Relaxed structures from a DFT study of interstitial N at the Frank partial of interstitial type in Si (Fd-3m)

They can include metastable forms and reference structures, such as a clean host or a free molecule. Learned potentials proposed many of the starting structures, and made any amorphous part.

The defect in the dipole's cell (NSi624, net moment 1 μB), relaxed in r2SCAN:
625
Lattice="20.0514 -20.3168 -0.0005 20.2121 20.3168 -0.0013 0 0 15.3992" pbc="T T T"
Si 25.357 -12.392 0.017
Si 25.375 -10.049 0.047
Si 18.655 -9.752 0.021
Si 14.119 -9.161 0.011
Si 20.904 -9.004 0.034
Si 14.138 -6.769 0.043
Si 32.278 -3.88 0.008
Si 27.916 2.837 0.047
Si 23.333 5.912 0.037
Si 25.567 6.788 0.009
Si 18.798 9.021 0.029
Si 21.046 9.773 0.007
Si 14.341 12.391 0.027
Si 16.619 12.952 0
Si 27.659 -9.52 0.086
Si 27.664 -7.138 0.094
Si 20.932 -6.653 0.065
Si 29.938 -6.591 0.122
Si 23.212 -5.965 0.077
Si 16.374 -5.896 0.061
Si 23.264 -3.588 0.103
Si 16.39 -3.516 0.104
Si 25.555 -2.879 0.118
Si 11.8 -2.812 0.117
Si 18.671 -2.736 0.103
Si 21.018 0.378 0.129
Si 21.047 2.751 0.089
Si 23.326 3.531 0.067
Si 16.451 3.603 0.117
Si 16.495 5.979 0.083
Si 9.775 6.56 0.121
Si 18.773 6.67 0.058
Si 12.04 7.141 0.103
Si 12.038 9.523 0.084
Si 14.324 10.049 0.053
Si 29.972 -4.213 0.177
Si 25.58 -0.455 0.184
Si 18.732 -0.365 0.154
Si 14.164 2.893 0.151
Si 9.754 4.163 0.171
Si 27.857 0.317 0.283
Si 14.173 0.471 0.262
Si 11.912 -0.296 0.419
Si 8.292 -1.337 1.482
Si 6.003 -1.135 1.616
Si 31.468 1.366 1.632
Si 5.939 1.126 1.675
Si 33.743 1.147 1.739
Si 19.773 -19.147 1.812
Si 6.385 -4.765 1.847
Si 8.504 -3.633 1.844
Si 35.904 -1.957 1.827
Si 33.813 -1.115 1.811
Si 3.826 1.954 1.77
Si 37.849 1.984 1.827
Si 22.133 16.01 1.847
Si 22.088 18.351 1.762
Si 19.942 19.158 1.799
Si 24.112 -16.063 1.883
Si 17.563 -15.991 1.873
Si 19.757 -15.201 1.879
Si 26.44 -13.253 1.942
Si 13.086 -13.2 1.888
Si 19.757 -12.869 1.911
Si 15.269 -12.226 1.905
Si 21.991 -12.142 1.925
Si 15.276 -9.87 1.933
Si 10.81 -9.57 1.9
Si 17.505 -9.015 1.948
Si 10.857 -7.192 1.891
Si 33.351 -4.745 1.925
Si 35.643 -4.255 1.899
Si 31.201 3.668 1.861
Si 6.357 4.738 1.902
Si 33.318 4.792 1.873
Si 26.72 6.051 1.938
Si 28.837 7.224 1.895
Si 22.194 9.034 1.932
Si 28.886 9.601 1.894
Si 24.421 9.894 1.909
Si 17.708 12.151 1.927
Si 24.429 12.251 1.884
Si 19.941 12.884 1.902
Si 26.614 13.226 1.869
Si 19.94 15.215 1.872
Si 28.741 -10.444 2.015
Si 22.013 -9.807 1.957
Si 24.289 -9.181 1.974
Si 31.014 -7.517 2.03
Si 24.314 -6.817 1.999
Si 17.523 -6.654 1.982
Si 26.595 -6.201 2.018
Si 12.98 -6.03 1.971
Si 19.786 -5.879 1.992
Si 26.636 -3.792 2.04
Si 12.97 -3.594 2.031
Si 19.821 -3.516 2.024
Si 22.11 -2.785 2.027
Si 15.231 -2.736 2.036
Si 17.596 2.798 2.04
Si 24.476 2.751 1.998
Si 19.883 3.53 2.01
Si 26.735 3.611 1.967
Si 19.915 5.895 1.982
Si 13.107 6.205 2.032
Si 22.177 6.672 1.958
Si 15.388 6.823 2.007
Si 8.692 7.494 2.032
Si 15.411 9.185 1.979
Si 17.686 9.816 1.955
Si 10.96 10.427 2.02
Si 13.263 13.247 1.955
Si 28.918 -3.159 2.093
Si 22.146 -0.409 2.063
Si 17.572 0.421 2.083
Si 24.42 0.353 2.084
Si 10.79 3.155 2.129
Si 13.069 3.798 2.068
Si 15.306 -0.341 2.154
Si 28.858 -0.707 2.313
Si 10.876 0.717 2.422
Si 8.826 -0.066 3.341
Si 30.852 0.061 3.435
Si 5.028 -1.924 3.566
Si 7.151 1.596 3.587
Si 32.539 -1.591 3.68
Si 2.871 -1.158 3.684
Si 2.837 1.154 3.708
Si 36.815 1.17 3.732
Si 34.663 1.942 3.691
Si 18.944 18.354 3.741
Si 20.749 -18.345 3.751
Si 20.826 -16.001 3.802
Si 23.044 -15.264 3.812
Si 16.467 -15.226 3.803
Si 23.076 -12.95 3.848
Si 16.432 -12.905 3.829
Si 18.644 -12.098 3.839
Si 11.956 -10.231 3.826
Si 9.709 -6.538 3.807
Si 5.182 -4.214 3.764
Si 9.729 -4.148 3.79
Si 32.258 -3.884 3.838
Si 36.863 -1.143 3.755
Si 7.442 3.881 3.822
Si 29.968 4.168 3.796
Si 34.511 4.236 3.797
Si 29.989 6.56 3.808
Si 32.123 7.722 3.812
Si 25.577 9.19 3.835
Si 27.74 10.254 3.819
Si 21.05 12.113 3.83
Si 27.785 12.618 3.799
Si 23.261 12.926 3.807
Si 23.225 15.246 3.777
Si 16.653 15.267 3.825
Si 18.866 16.011 3.798
Si 25.356 -12.395 3.868
Si 25.372 -10.052 3.897
Si 18.65 -9.758 3.871
Si 27.657 -9.525 3.935
Si 14.117 -9.164 3.86
Si 20.898 -9.01 3.884
Si 27.655 -7.144 3.941
Si 14.135 -6.772 3.893
Si 20.923 -6.659 3.914
Si 23.202 -5.972 3.925
Si 16.37 -5.899 3.91
Si 21.03 2.752 3.936
Si 27.894 2.832 3.904
Si 23.306 3.537 3.912
Si 23.324 5.918 3.884
Si 16.495 5.978 3.934
Si 18.773 6.669 3.908
Si 25.556 6.799 3.854
Si 18.798 9.02 3.881
Si 12.042 9.512 3.941
Si 21.045 9.772 3.857
Si 14.325 10.049 3.905
Si 14.343 12.391 3.88
Si 16.62 12.954 3.853
Si 29.921 -6.57 3.953
Si 29.943 -4.175 3.984
Si 23.245 -3.596 3.951
Si 16.384 -3.519 3.954
Si 25.529 -2.887 3.965
Si 11.803 -2.811 3.967
Si 18.661 -2.739 3.951
Si 25.517 -0.462 4.045
Si 18.701 -0.367 3.998
Si 20.968 0.379 3.968
Si 14.165 2.893 4.001
Si 16.452 3.602 3.967
Si 9.756 4.162 4.021
Si 9.777 6.558 3.971
Si 12.043 7.134 3.957
Si 27.783 0.302 4.131
Si 14.18 0.471 4.112
Si 11.918 -0.296 4.269
Si 8.303 -1.337 5.329
Si 6.016 -1.135 5.463
Si 5.96 1.126 5.524
Si 31.338 1.322 5.457
Si 33.702 -1.116 5.629
Si 33.631 1.144 5.574
Si 3.853 1.956 5.619
Si 22.078 18.352 5.624
Si 19.709 -19.146 5.671
Si 24.117 -16.06 5.733
Si 17.551 -15.999 5.727
Si 19.748 -15.207 5.73
Si 13.077 -13.211 5.737
Si 10.81 -9.574 5.749
Si 10.857 -7.194 5.741
Si 6.388 -4.764 5.697
Si 35.625 -4.248 5.743
Si 8.506 -3.632 5.693
Si 35.819 -1.943 5.662
Si 37.76 1.973 5.689
Si 31.179 3.639 5.705
Si 33.298 4.778 5.723
Si 28.843 7.209 5.743
Si 28.889 9.59 5.742
Si 24.429 12.255 5.732
Si 26.614 13.228 5.718
Si 19.936 15.216 5.726
Si 22.13 16.01 5.7
Si 19.928 19.16 5.668
Si 26.442 -13.253 5.792
Si 19.748 -12.876 5.762
Si 15.26 -12.234 5.755
Si 21.984 -12.148 5.775
Si 15.271 -9.876 5.783
Si 22.007 -9.813 5.807
Si 24.282 -9.188 5.823
Si 17.499 -9.021 5.799
Si 24.303 -6.825 5.848
Si 17.517 -6.659 5.832
Si 12.98 -6.031 5.822
Si 19.778 -5.885 5.842
Si 33.334 -4.74 5.767
Si 24.447 2.755 5.839
Si 26.702 3.634 5.799
Si 6.361 4.739 5.752
Si 19.914 5.893 5.834
Si 26.709 6.066 5.779
Si 22.174 6.673 5.809
Si 22.193 9.035 5.783
Si 15.411 9.187 5.831
Si 17.686 9.818 5.807
Si 24.418 9.9 5.756
Si 17.706 12.154 5.781
Si 19.94 12.885 5.755
Si 13.253 13.252 5.8
Si 28.74 -10.444 5.864
Si 31.003 -7.505 5.865
Si 26.583 -6.212 5.866
Si 26.614 -3.805 5.88
Si 12.97 -3.594 5.882
Si 19.809 -3.522 5.874
Si 28.892 -3.171 5.916
Si 22.092 -2.791 5.875
Si 15.232 -2.737 5.889
Si 22.077 -0.414 5.896
Si 17.575 0.421 5.944
Si 24.315 0.357 5.902
Si 17.594 2.797 5.893
Si 19.88 3.529 5.863
Si 13.071 3.796 5.92
Si 13.109 6.202 5.885
Si 15.389 6.824 5.859
Si 8.694 7.494 5.881
Si 10.956 10.435 5.863
Si 15.309 -0.341 6.01
Si 10.792 3.155 5.98
Si 28.807 -0.723 6.085
Si 10.88 0.718 6.273
Si 8.832 -0.069 7.193
Si 30.743 0.025 7.333
Si 5.042 -1.926 7.412
Si 7.16 1.596 7.441
Si 32.481 -1.585 7.544
Si 2.89 -1.157 7.526
Si 2.847 1.155 7.54
Si 20.761 -18.342 7.571
Si 20.829 -16 7.649
Si 5.184 -4.216 7.614
Si 9.73 -4.148 7.64
Si 36.783 -1.145 7.605
Si 36.698 1.168 7.599
Si 34.505 1.91 7.578
Si 29.961 4.147 7.647
Si 34.486 4.216 7.647
Si 27.786 12.618 7.646
Si 23.228 15.243 7.626
Si 18.853 16.015 7.646
Si 18.884 18.36 7.589
Si 23.046 -15.263 7.661
Si 16.448 -15.24 7.652
Si 16.419 -12.916 7.679
Si 23.076 -12.95 7.696
Si 25.356 -12.395 7.717
Si 18.634 -12.106 7.689
Si 11.956 -10.232 7.676
Si 25.37 -10.052 7.746
Si 18.644 -9.765 7.721
Si 14.116 -9.165 7.711
Si 20.893 -9.016 7.734
Si 14.136 -6.772 7.744
Si 9.709 -6.538 7.655
Si 32.246 -3.884 7.687
Si 27.586 0.337 7.749
Si 27.851 2.852 7.717
Si 7.445 3.882 7.673
Si 23.323 5.919 7.735
Si 29.994 6.546 7.661
Si 25.549 6.815 7.697
Si 32.121 7.719 7.662
Si 18.799 9.018 7.731
Si 25.574 9.2 7.681
Si 21.047 9.771 7.708
Si 27.741 10.254 7.664
Si 21.052 12.112 7.679
Si 14.334 12.399 7.729
Si 23.264 12.922 7.658
Si 16.611 12.962 7.703
Si 16.638 15.278 7.674
Si 27.655 -9.527 7.784
Si 27.65 -7.148 7.789
Si 20.917 -6.665 7.764
Si 29.915 -6.576 7.795
Si 23.194 -5.978 7.774
Si 16.371 -5.899 7.762
Si 29.934 -4.186 7.809
Si 23.233 -3.604 7.798
Si 16.387 -3.519 7.807
Si 25.512 -2.895 7.804
Si 11.802 -2.811 7.817
Si 18.666 -2.739 7.808
Si 25.398 -0.475 7.829
Si 20.986 0.379 7.844
Si 21.03 2.751 7.79
Si 23.302 3.538 7.765
Si 16.453 3.602 7.82
Si 16.496 5.977 7.785
Si 9.777 6.561 7.822
Si 18.774 6.667 7.76
Si 12.042 7.14 7.806
Si 12.038 9.522 7.788
Si 14.322 10.055 7.754
Si 18.713 -0.366 7.864
Si 14.166 2.892 7.854
Si 9.758 4.165 7.871
Si 14.18 0.471 7.966
Si 11.918 -0.295 8.122
Si 8.305 -1.338 9.182
Si 6.018 -1.135 9.314
Si 5.955 1.126 9.37
Si 19.738 -19.148 9.483
Si 6.388 -4.767 9.546
Si 8.506 -3.634 9.543
Si 35.747 -1.923 9.531
Si 33.603 -1.108 9.527
Si 28.644 -0.695 9.532
Si 33.442 1.148 9.498
Si 31.065 1.205 9.474
Si 3.846 1.957 9.462
Si 37.8 1.976 9.48
Si 22.13 16.008 9.545
Si 22.087 18.349 9.453
Si 19.94 19.159 9.484
Si 24.117 -16.06 9.582
Si 17.555 -15.998 9.568
Si 19.75 -15.204 9.576
Si 26.442 -13.252 9.641
Si 13.065 -13.224 9.588
Si 19.751 -12.873 9.609
Si 15.252 -12.24 9.605
Si 21.987 -12.145 9.623
Si 15.27 -9.879 9.633
Si 10.81 -9.57 9.597
Si 17.5 -9.02 9.649
Si 10.857 -7.192 9.591
Si 33.323 -4.732 9.622
Si 35.611 -4.236 9.595
Si 31.15 3.577 9.567
Si 26.696 3.673 9.626
Si 6.361 4.74 9.602
Si 33.272 4.758 9.568
Si 26.706 6.088 9.615
Si 28.845 7.219 9.585
Si 22.195 9.033 9.635
Si 28.889 9.596 9.588
Si 24.423 9.893 9.613
Si 17.706 12.152 9.623
Si 24.432 12.249 9.586
Si 19.939 12.884 9.6
Si 26.616 13.225 9.568
Si 19.935 15.216 9.569
Si 28.739 -10.442 9.715
Si 22.01 -9.809 9.656
Si 24.286 -9.183 9.673
Si 30.996 -7.496 9.716
Si 24.308 -6.819 9.696
Si 17.521 -6.657 9.683
Si 26.589 -6.205 9.712
Si 12.98 -6.03 9.671
Si 19.785 -5.881 9.695
Si 26.629 -3.792 9.721
Si 12.97 -3.593 9.732
Si 19.823 -3.517 9.728
Si 28.905 -3.135 9.718
Si 22.115 -2.785 9.735
Si 15.232 -2.736 9.74
Si 17.597 2.797 9.746
Si 24.461 2.762 9.689
Si 19.885 3.529 9.718
Si 19.917 5.893 9.686
Si 13.108 6.205 9.734
Si 22.178 6.671 9.663
Si 15.388 6.825 9.708
Si 8.694 7.496 9.731
Si 15.41 9.188 9.678
Si 17.685 9.817 9.654
Si 10.953 10.442 9.714
Si 13.246 13.259 9.653
Si 22.136 -0.406 9.775
Si 17.576 0.421 9.8
Si 24.403 0.361 9.794
Si 10.792 3.157 9.83
Si 13.071 3.798 9.77
Si 15.309 -0.341 9.863
Si 10.878 0.719 10.124
Si 8.828 -0.066 11.044
Si 5.033 -1.925 11.258
Si 7.153 1.596 11.29
Si 34.632 1.938 11.337
Si 20.753 -18.342 11.41
Si 2.878 -1.158 11.368
Si 36.84 -1.143 11.412
Si 27.862 0.418 11.431
Si 2.84 1.155 11.384
Si 36.794 1.171 11.39
Si 18.926 18.355 11.408
Si 20.828 -16 11.495
Si 23.046 -15.262 11.509
Si 16.459 -15.229 11.495
Si 16.429 -12.906 11.524
Si 23.078 -12.948 11.545
Si 18.643 -12.097 11.537
Si 11.957 -10.226 11.524
Si 9.709 -6.539 11.506
Si 5.183 -4.215 11.461
Si 9.729 -4.149 11.491
Si 32.43 -1.581 11.484
Si 27.877 2.903 11.517
Si 7.443 3.882 11.523
Si 29.971 4.185 11.496
Si 34.499 4.232 11.482
Si 29.994 6.569 11.508
Si 32.125 7.729 11.513
Si 25.581 9.185 11.54
Si 27.743 10.252 11.515
Si 21.051 12.112 11.527
Si 27.786 12.616 11.497
Si 23.263 12.922 11.508
Si 16.615 12.958 11.544
Si 23.226 15.244 11.474
Si 16.643 15.272 11.512
Si 18.858 16.012 11.49
Si 25.357 -12.391 11.566
Si 25.374 -10.048 11.596
Si 18.652 -9.755 11.57
Si 27.658 -9.519 11.635
Si 14.118 -9.161 11.56
Si 20.902 -9.005 11.584
Si 27.653 -7.136 11.639
Si 14.137 -6.769 11.593
Si 20.933 -6.653 11.615
Si 29.91 -6.541 11.64
Si 23.215 -5.963 11.627
Si 16.373 -5.897 11.611
Si 32.255 -3.887 11.562
Si 30.744 0.13 11.613
Si 21.042 2.751 11.643
Si 23.319 3.534 11.622
Si 23.331 5.915 11.588
Si 16.496 5.978 11.634
Si 18.774 6.669 11.61
Si 25.564 6.793 11.561
Si 18.799 9.02 11.58
Si 12.038 9.523 11.636
Si 21.047 9.772 11.558
Si 14.322 10.054 11.601
Si 14.336 12.397 11.574
Si 29.937 -4.134 11.671
Si 23.277 -3.584 11.654
Si 16.389 -3.517 11.656
Si 25.578 -2.88 11.666
Si 11.801 -2.811 11.667
Si 18.669 -2.737 11.657
Si 25.625 -0.456 11.699
Si 18.723 -0.365 11.714
Si 21.001 0.378 11.697
Si 14.166 2.893 11.703
Si 16.453 3.603 11.67
Si 9.756 4.165 11.721
Si 9.776 6.561 11.671
Si 12.041 7.141 11.655
Si 14.177 0.472 11.816
Si 11.915 -0.295 11.973
N 29.175 -0.157 12.424
Si 8.297 -1.337 13.031
Si 6.009 -1.135 13.161
Si 5.948 1.126 13.218
Si 19.741 -19.145 13.332
Si 35.88 -1.961 13.347
Si 33.781 -1.124 13.314
Si 33.86 1.141 13.325
Si 31.63 1.457 13.315
Si 3.838 1.956 13.31
Si 37.805 1.981 13.329
Si 22.083 18.352 13.303
Si 19.935 19.16 13.332
Si 24.115 -16.061 13.431
Si 17.557 -15.993 13.415
Si 19.753 -15.202 13.424
Si 13.093 -13.185 13.438
Si 10.811 -9.571 13.448
Si 10.858 -7.192 13.441
Si 6.386 -4.765 13.395
Si 35.637 -4.257 13.444
Si 8.504 -3.633 13.393
Si 31.202 3.72 13.427
Si 33.321 4.813 13.419
Si 28.842 7.218 13.439
Si 28.888 9.597 13.441
Si 24.431 12.249 13.435
Si 19.939 12.884 13.449
Si 26.614 13.226 13.417
Si 19.937 15.215 13.416
Si 22.13 16.01 13.394
Si 26.442 -13.251 13.491
Si 19.755 -12.869 13.458
Si 15.274 -12.219 13.455
Si 21.99 -12.141 13.473
Si 15.28 -9.864 13.482
Si 22.016 -9.804 13.506
Si 24.292 -9.176 13.523
Si 17.508 -9.011 13.498
Si 24.323 -6.81 13.55
Si 17.527 -6.65 13.532
Si 12.98 -6.03 13.521
Si 19.791 -5.876 13.542
Si 33.342 -4.745 13.481
Si 24.489 2.753 13.543
Si 26.747 3.605 13.501
Si 6.359 4.74 13.451
Si 19.918 5.893 13.535
Si 26.727 6.046 13.485
Si 22.18 6.671 13.512
Si 22.196 9.033 13.484
Si 15.41 9.188 13.527
Si 17.685 9.818 13.502
Si 24.423 9.892 13.462
Si 17.706 12.154 13.471
Si 13.257 13.249 13.503
Si 28.741 -10.44 13.564
Si 31.001 -7.487 13.559
Si 26.605 -6.189 13.569
Si 26.671 -3.778 13.598
Si 12.97 -3.593 13.581
Si 19.831 -3.512 13.574
Si 22.125 -2.782 13.578
Si 15.232 -2.736 13.588
Si 22.18 -0.406 13.607
Si 17.579 0.422 13.646
Si 24.47 0.355 13.621
Si 17.599 2.798 13.594
Si 19.888 3.53 13.566
Si 13.069 3.798 13.619
Si 13.107 6.205 13.582
Si 15.387 6.825 13.556
Si 8.694 7.497 13.581
Si 10.954 10.448 13.559
Si 28.977 -3.203 13.696
Si 15.31 -0.341 13.711
Si 10.789 3.156 13.68
Si 29.144 -0.804 14.046
Si 10.87 0.719 13.973
Si 8.819 -0.066 14.894
Si 5.03 -1.924 15.11
Si 31.049 0.073 15.101
Si 7.141 1.596 15.142
Si 2.874 -1.157 15.221
Si 2.837 1.156 15.236
Si 20.75 -18.343 15.267
Si 20.827 -16 15.346
Si 16.474 -15.218 15.348
Si 5.182 -4.214 15.312
Si 9.727 -4.148 15.34
Si 32.67 -1.602 15.277
Si 36.859 -1.145 15.279
Si 36.886 1.169 15.29
Si 34.757 1.957 15.262
Si 34.52 4.245 15.34
Si 27.784 12.617 15.347
Si 23.226 15.245 15.323
Si 18.868 16.009 15.343
Si 18.941 18.352 15.272
Si 23.044 -15.263 15.359
Si 16.439 -12.897 15.377
Si 23.078 -12.949 15.395
Si 18.651 -12.093 15.388
Si 11.957 -10.226 15.376
Si 9.708 -6.538 15.356
Si 7.441 3.881 15.373
Si 29.971 4.192 15.361
Si 29.985 6.576 15.366
Si 32.126 7.728 15.364
Si 25.582 9.182 15.387
Si 27.741 10.254 15.366
Si 21.051 12.113 15.376
Si 23.262 12.924 15.356
Si 16.654 15.265 15.37
